Relaxed surfaces of Ac2LaGaN3 (P21)

Miller indices refer to the conventional cell with roughly a = 7.7 Å, b = 4.0 Å, c = 18.2 Å, beta = 96.1°. A slab's termination, or an adsorbate's site, needn't be the most stable one. Unless it was free, the lattice is the bulk crystal's, which may come from another functional.

A (001) slab with Ac8La4N12 beyond the crystal's formula (16 Ac, 4 Ga, 8 La and 24 N atoms), relaxed in r2SCAN:
52
Lattice="4.0155 0 0 0 7.7338 0 0 0 47.1617" pbc="T T F"
Ac 3.973 2.879 8.026
Ac 3.953 6.796 8.043
N 1.575 4.836 8.203
N 1.677 0.977 8.266
N 3.777 2.872 10.545
N 3.728 6.806 10.537
La 2.003 0.997 10.635
Ac 1.977 4.809 10.647
N 1.583 0.999 13.278
La 0.031 2.904 13.305
Ac 3.961 6.773 13.256
N 1.585 4.809 13.364
N 3.641 2.922 15.82
Ac 1.959 0.958 15.9
La 2.036 4.841 15.885
N 3.648 6.747 15.925
Ac 3.924 2.893 18.507
N 1.705 4.854 18.503
La 3.989 6.764 18.515
N 1.678 0.922 18.601
N 3.858 2.886 21.05
N 3.868 6.766 21.024
Ac 1.859 4.843 21.101
Ac 1.848 0.949 21.264
Ga 3.868 3.269 22.981
Ga 3.87 6.39 22.977
Ga 1.86 2.524 24.181
Ga 1.862 7.136 24.185
Ac 3.855 4.843 25.897
Ac 3.867 0.949 26.061
N 1.85 2.906 26.112
N 1.861 6.76 26.138
N 3.686 4.87 28.561
La 1.981 6.762 28.647
N 3.713 0.938 28.659
Ac 1.917 2.899 28.655
N 1.641 6.779 31.237
La 0.028 0.951 31.277
N 1.634 2.871 31.342
Ac 3.967 4.834 31.262
N 3.593 0.983 33.798
La 2.039 2.889 33.856
N 3.59 4.794 33.884
Ac 1.954 6.753 33.906
Ac 3.985 0.983 36.515
La 4.01 4.796 36.527
N 1.77 2.92 36.617
N 1.72 6.72 36.624
N 3.685 4.815 38.895
N 3.582 0.956 38.959
Ac 1.965 2.913 39.136
Ac 1.945 6.73 39.118

A (001) slab with Ac12La6N18 beyond the crystal's formula (32 Ac, 10 Ga, 16 La and 48 N atoms), relaxed in r2SCAN:
106
Lattice="4.0155 0 0 0 15.4675 0 0 0 50.598" pbc="T T F"
Ga 1.772 12.568 7.798
Ac 0.029 2.906 9.742
Ac 3.829 10.483 9.712
N 1.723 12.572 9.713
Ac 3.815 14.647 9.735
Ac 0.004 6.756 9.762
N 1.673 4.834 9.936
N 1.733 0.963 9.988
N 1.726 8.724 9.983
N 3.779 6.813 12.247
N 3.716 10.636 12.232
N 3.665 14.494 12.229
N 3.832 2.86 12.25
Ac 1.857 12.534 12.308
La 1.999 1.018 12.375
Ac 2.033 4.802 12.394
La 1.99 8.703 12.372
N 1.571 0.995 14.987
Ac 3.968 6.768 14.997
N 1.567 8.739 14.987
La 4.013 10.655 15.01
N 1.618 12.543 15.039
Ac 3.933 14.481 14.958
La 0.04 2.9 15.051
N 1.594 4.81 15.084
N 3.641 2.913 17.541
N 3.656 10.669 17.528
Ac 1.956 0.936 17.616
La 2.042 4.84 17.62
N 3.651 6.753 17.645
Ac 1.953 8.707 17.615
La 2.012 12.573 17.604
N 3.665 14.464 17.639
Ac 3.924 2.882 20.225
N 1.705 4.854 20.213
La 3.986 6.77 20.234
Ac 3.913 10.628 20.228
N 1.713 12.587 20.221
La 3.977 14.493 20.238
N 1.689 0.918 20.313
N 1.685 8.66 20.312
N 3.868 6.766 22.74
N 3.867 14.5 22.744
N 3.858 2.884 22.767
Ac 1.858 4.841 22.814
N 3.857 10.619 22.769
Ac 1.857 12.576 22.822
Ac 1.847 0.946 22.983
Ac 1.846 8.683 22.981
Ga 3.868 3.268 24.699
Ga 3.869 6.388 24.693
Ga 3.866 11 24.7
Ga 3.869 14.123 24.698
Ga 1.86 2.524 25.899
Ga 1.861 7.136 25.9
Ga 1.859 10.259 25.898
Ga 1.861 14.872 25.905
Ac 3.855 4.846 27.615
Ac 3.854 12.577 27.617
Ac 3.866 0.951 27.784
N 1.85 2.908 27.831
Ac 3.864 8.684 27.776
N 1.85 10.64 27.829
N 1.859 6.76 27.854
N 1.86 14.494 27.858
N 3.696 4.874 30.285
N 3.693 12.6 30.286
N 3.713 0.938 30.385
Ac 1.916 2.91 30.373
La 1.969 6.767 30.36
N 3.72 8.673 30.377
Ac 1.906 10.632 30.37
La 1.978 14.489 30.364
La 0.035 0.952 32.978
Ac 3.963 4.856 32.982
N 1.657 6.796 32.959
La 0.005 8.687 32.994
Ac 3.961 12.553 32.983
N 1.644 14.506 32.953
N 1.633 2.879 33.057
N 1.648 10.591 33.07
N 3.601 0.982 35.514
La 2.047 2.892 35.547
N 3.579 4.797 35.611
Ac 1.926 6.779 35.64
N 3.626 8.717 35.559
La 2.006 10.605 35.588
N 3.575 12.521 35.611
Ac 1.96 14.491 35.601
Ac 0.026 0.99 38.204
La 4.007 4.775 38.223
La 3.998 12.557 38.226
N 1.824 2.932 38.347
Ac 3.864 8.725 38.29
N 1.657 6.765 38.369
N 1.708 10.624 38.366
N 1.771 14.447 38.351
N 3.741 4.83 40.61
N 3.734 12.536 40.614
N 3.681 0.958 40.662
Ac 2.012 14.504 40.836
Ac 2.037 2.887 40.856
Ac 1.807 6.612 40.863
N 3.73 8.688 40.885
Ac 1.821 10.776 40.886
Ga 3.78 8.691 42.799

A (001) slab with Ac4La4N8 beyond the crystal's formula (12 Ac, 4 Ga, 8 La and 20 N atoms), relaxed in r2SCAN:
44
Lattice="4.0155 0 0 0 7.7338 0 0 0 41.828" pbc="T T F"
Ac 1.92 4.792 7.985
La 2.045 0.999 8.091
N 3.613 2.901 8.23
N 3.457 6.788 8.172
N 1.77 1 10.48
N 1.753 4.792 10.511
La 4.005 2.915 10.587
Ac 3.991 6.749 10.58
Ac 1.935 0.96 13.213
N 3.574 2.929 13.204
La 2.029 4.836 13.235
N 3.589 6.742 13.299
Ac 3.923 2.884 15.838
N 1.733 4.855 15.816
La 3.967 6.77 15.84
N 1.715 0.919 15.914
N 3.857 2.885 18.384
Ac 1.857 4.844 18.423
N 3.865 6.765 18.356
Ac 1.85 0.947 18.594
Ga 3.865 3.268 20.313
Ga 3.866 6.389 20.309
Ga 1.857 2.525 21.515
Ga 1.859 7.137 21.519
Ac 3.858 4.845 23.234
Ac 3.865 0.948 23.405
N 1.849 2.907 23.444
N 1.857 6.761 23.472
N 3.723 4.873 25.914
N 3.741 0.937 26.012
Ac 1.915 2.908 25.99
La 1.96 6.756 25.988
N 1.581 6.784 28.529
La 0.021 0.957 28.593
N 1.566 2.864 28.624
Ac 3.942 4.832 28.615
La 1.997 2.877 31.241
Ac 1.983 6.777 31.248
N 3.761 1 31.317
N 3.778 4.792 31.348
N 1.605 2.892 33.598
La 0.037 4.793 33.737
N 1.449 6.738 33.656
Ac 3.927 1 33.843

A (001) slab with Ac2La2N4 beyond the crystal's formula (10 Ac, 4 Ga, 6 La and 16 N atoms), relaxed in r2SCAN:
36
Lattice="4.0155 0 0 0 7.7338 0 0 0 36.5026" pbc="T T F"
Ac 3.927 6.727 7.946
La 0.047 2.927 8.044
N 1.467 0.982 8.136
N 1.611 4.835 8.189
N 3.83 2.933 10.426
Ac 1.966 0.95 10.548
La 1.966 4.846 10.543
N 3.794 6.722 10.476
Ac 3.894 2.889 13.17
N 1.654 4.863 13.205
La 3.983 6.766 13.194
N 1.631 0.919 13.299
N 3.847 2.886 15.715
N 3.858 6.766 15.69
Ac 1.843 4.841 15.773
Ac 1.826 0.95 15.932
Ga 3.857 3.268 17.65
Ga 3.857 6.386 17.647
Ga 1.849 2.524 18.853
Ga 1.85 7.14 18.856
Ac 3.834 4.843 20.571
Ac 3.851 0.952 20.729
N 1.839 2.906 20.788
N 1.851 6.76 20.813
N 3.638 4.873 23.204
N 3.662 0.929 23.298
Ac 1.886 2.903 23.332
La 1.975 6.76 23.309
La 3.974 0.946 25.96
Ac 3.974 4.843 25.955
N 1.786 6.804 26.027
N 1.823 2.859 26.076
N 3.619 0.957 28.313
N 3.475 4.81 28.367
La 2.055 2.865 28.459
Ac 1.919 6.799 28.557

A (001) slab (8 Ac, 4 Ga, 4 La and 12 N atoms), relaxed in r2SCAN:
28
Lattice="4.0155 0 0 0 7.7338 0 0 0 31.303" pbc="T T F"
Ac 1.895 2.853 7.949
N 3.419 4.858 8.108
La 2.037 6.801 8.052
N 3.595 0.968 8.179
N 1.852 2.843 10.518
Ac 3.914 4.805 10.541
N 1.902 6.806 10.496
La 3.878 0.998 10.564
N 3.861 0.985 13.107
N 3.855 4.818 13.126
Ac 1.865 6.783 13.13
Ac 1.861 2.892 13.343
Ga 3.862 0.592 15.046
Ga 3.86 5.214 15.049
Ga 1.855 1.349 16.257
Ga 1.852 4.461 16.254
Ac 3.869 6.783 17.96
N 1.853 0.957 18.196
Ac 3.873 2.892 18.173
N 1.847 4.858 18.177
La 1.87 0.943 20.739
N 3.91 2.869 20.807
Ac 1.906 4.871 20.762
N 3.86 6.832 20.785
N 1.588 0.974 23.124
N 1.411 4.817 23.195
La 0.03 2.874 23.251
Ac 3.903 6.823 23.354

A (001) slab with Ac2Ga2N2 beyond the crystal's formula (14 Ac, 8 Ga, 6 La and 20 N atoms), relaxed in r2SCAN:
48
Lattice="4.0155 0 0 0 7.7338 0 0 0 43.9691" pbc="T T F"
Ac 3.895 4.803 7.946
La 0.036 1.003 8.032
N 1.514 6.794 8.1
N 1.607 2.891 8.198
N 3.883 0.98 10.418
N 3.852 4.826 10.414
Ac 1.85 6.773 10.534
Ac 1.849 2.902 10.701
Ga 3.876 0.591 12.388
Ga 3.872 5.21 12.379
Ga 1.867 1.354 13.595
Ga 1.865 4.452 13.582
Ac 3.866 6.786 15.304
N 1.873 0.965 15.546
Ac 3.874 2.89 15.475
N 1.861 4.852 15.511
N 3.714 6.813 17.967
La 1.981 0.967 18.054
N 3.732 2.88 18.07
Ac 1.921 4.845 18.058
N 1.634 0.983 20.635
La 0.04 2.9 20.68
N 1.631 4.816 20.733
Ac 3.965 6.771 20.669
N 3.639 2.917 23.236
Ac 1.958 0.963 23.3
La 2.048 4.834 23.289
N 3.642 6.751 23.334
Ac 3.929 2.889 25.911
N 1.724 4.854 25.899
La 3.989 6.767 25.915
N 1.706 0.921 26.002
N 3.881 6.769 28.423
N 3.868 2.881 28.458
Ac 1.866 4.843 28.494
Ac 1.858 0.948 28.665
Ga 3.873 3.282 30.387
Ga 3.875 6.38 30.374
Ga 1.864 2.524 31.59
Ga 1.868 7.143 31.581
Ac 3.856 4.832 33.268
Ac 3.858 0.96 33.435
N 1.844 2.908 33.555
N 1.875 6.753 33.551
N 3.614 4.843 35.771
N 3.522 0.94 35.869
La 2.044 6.731 35.937
Ac 1.887 2.931 36.023
